Relaxed crystal structures

CsHgGaSn (Pnma), relaxed in r2SCAN:
{"group": "Pnma", "cell": {"a": 11.781, "b": 4.807, "c": 10.695}, "sites": [["Cs", "4c", 0.0917, 0.25, 0.6998], ["Ga", "4c", 0.0842, 0.25, 0.1043], ["Sn", "4c", 0.3651, 0.25, 0.4918], ["Hg", "4c", 0.1752, 0.25, 0.3282]]}

KYHgSn (F-43m), relaxed in r2SCAN:
{"group": "F-43m", "cell": {"a": 7.752}, "sites": [["K", "4c", 0.25, 0.25, 0.25], ["Y", "4d", 0.75, 0.75, 0.75], ["Hg", "4a", 0, 0, 0], ["Sn", "4b", 0.5, 0.5, 0.5]]}

SrMgHgSn (F-43m), relaxed in r2SCAN:
{"group": "F-43m", "cell": {"a": 7.586}, "sites": [["Sr", "4c", 0.25, 0.25, 0.25], ["Mg", "4d", 0.75, 0.75, 0.75], ["Hg", "4a", 0, 0, 0], ["Sn", "4b", 0.5, 0.5, 0.5]]}
